Relaxed structures: P4/mmm MnGa(001) on P4/nmm BiOF(001)

2 cells of MnGa(001) on 1 of BiOF(001), with [1-10] along [100]; the film is strained by −4.7% and −4.7% in the plane and +5.1% along its normal. The learned potential PET-MAD placed the film on the substrate, for up to three pairs of terminations. DFT then relaxed up to 6 Å on each side of the interface, with the rest of the substrate held and the rest of the film rigid, and the same atoms of each slab alone.

The interface (6 Bi, 6 F, 8 Ga, 8 Mn and 6 O atoms), relaxed in r2SCAN+rVV10:
34
Lattice="3.7289 0 0 0 3.7289 0 0 0 46.08" pbc="T T F"
F 2.001 0.173 7.068
Bi 3.627 1.746 7.892
O 1.844 1.847 9.2
O 3.713 3.707 9.2
Bi 1.819 3.669 10.488
F 0.049 1.937 11.361
F 1.864 0 13.242
Bi 0 1.864 14.091
O 0 0 15.389
O 1.864 1.864 15.389
Bi 1.864 0 16.686
F 0 1.864 17.536
F 1.875 0.017 19.373
Bi 0.01 1.879 20.218
O 0.011 0.016 21.502
O 1.875 1.881 21.502
Bi 1.875 0.016 22.787
F 0.012 1.882 23.5
Mn 0.015 1.884 25.554
Mn 1.879 0.02 25.998
Ga 0.015 0.02 27.76
Ga 1.88 1.885 27.76
Mn 1.88 0.021 29.63
Mn 0.015 1.885 29.686
Ga 0.015 0.021 31.562
Ga 1.88 1.885 31.562
Mn 1.88 0.021 33.476
Mn 0.015 1.885 33.476
Ga 0.015 0.021 35.391
Ga 1.88 1.885 35.391
Mn 1.88 0.021 37.305
Mn 0.015 1.885 37.305
Ga 0.015 0.021 39.219
Ga 1.88 1.885 39.219

The strained slab of P4/mmm MnGa(001) alone (8 Ga and 8 Mn atoms), relaxed in r2SCAN+rVV10:
16
Lattice="3.7289 0 0 0 3.7289 0 0 0 26.88" pbc="T T F"
Mn 1.882 0.023 6.751
Mn 0.017 1.887 6.751
Ga 0.017 0.023 8.676
Ga 1.882 1.887 8.676
Mn 1.882 0.023 10.574
Mn 0.017 1.887 10.574
Ga 0.017 0.023 12.483
Ga 1.882 1.887 12.483
Mn 1.882 0.023 14.397
Mn 0.017 1.887 14.397
Ga 0.017 0.023 16.311
Ga 1.882 1.887 16.311
Mn 1.882 0.023 18.226
Mn 0.017 1.887 18.226
Ga 0.017 0.023 20.14
Ga 1.882 1.887 20.14

The interface (6 Bi, 6 F, 8 Ga, 8 Mn and 6 O atoms), relaxed in r2SCAN+rVV10:
34
Lattice="3.7289 0 0 0 3.7289 0 0 0 46.08" pbc="T T F"
F 2.001 0.173 6.935
Bi 3.627 1.746 7.759
O 1.844 1.847 9.067
O 3.713 3.707 9.066
Bi 1.819 3.669 10.355
F 0.049 1.937 11.228
F 1.864 0 13.108
Bi 0 1.864 13.958
O 0 0 15.255
O 1.864 1.864 15.255
Bi 1.864 0 16.553
F 0 1.864 17.402
F 1.918 0.014 19.282
Bi 3.724 1.86 20.142
O 1.877 1.864 21.434
O 0.013 3.727 21.434
Bi 1.871 0 22.725
F 0.037 1.843 23.645
Ga 0.052 1.826 25.828
Ga 1.917 3.69 25.905
Mn 1.918 1.825 27.67
Mn 0.053 3.689 27.67
Ga 1.919 3.689 29.545
Ga 0.054 1.824 29.57
Mn 1.919 1.824 31.451
Mn 0.055 3.688 31.451
Ga 0.055 1.824 33.365
Ga 1.919 3.688 33.365
Mn 1.919 1.824 35.28
Mn 0.055 3.688 35.28
Ga 0.055 1.824 37.194
Ga 1.919 3.688 37.194
Mn 1.919 1.824 39.108
Mn 0.055 3.688 39.108

The strained slab of P4/mmm MnGa(001) alone (8 Ga and 8 Mn atoms), relaxed in r2SCAN+rVV10:
16
Lattice="3.7289 0 0 0 3.7289 0 0 0 26.88" pbc="T T F"
Ga 0.058 1.821 6.758
Ga 1.922 3.685 6.758
Mn 1.922 1.821 8.671
Mn 0.058 3.685 8.671
Ga 0.058 1.821 10.587
Ga 1.922 3.686 10.587
Mn 1.922 1.821 12.483
Mn 0.058 3.686 12.483
Ga 0.058 1.821 14.397
Ga 1.922 3.686 14.397
Mn 1.922 1.821 16.311
Mn 0.058 3.686 16.311
Ga 0.058 1.821 18.226
Ga 1.922 3.686 18.226
Mn 1.922 1.821 20.14
Mn 0.058 3.686 20.14
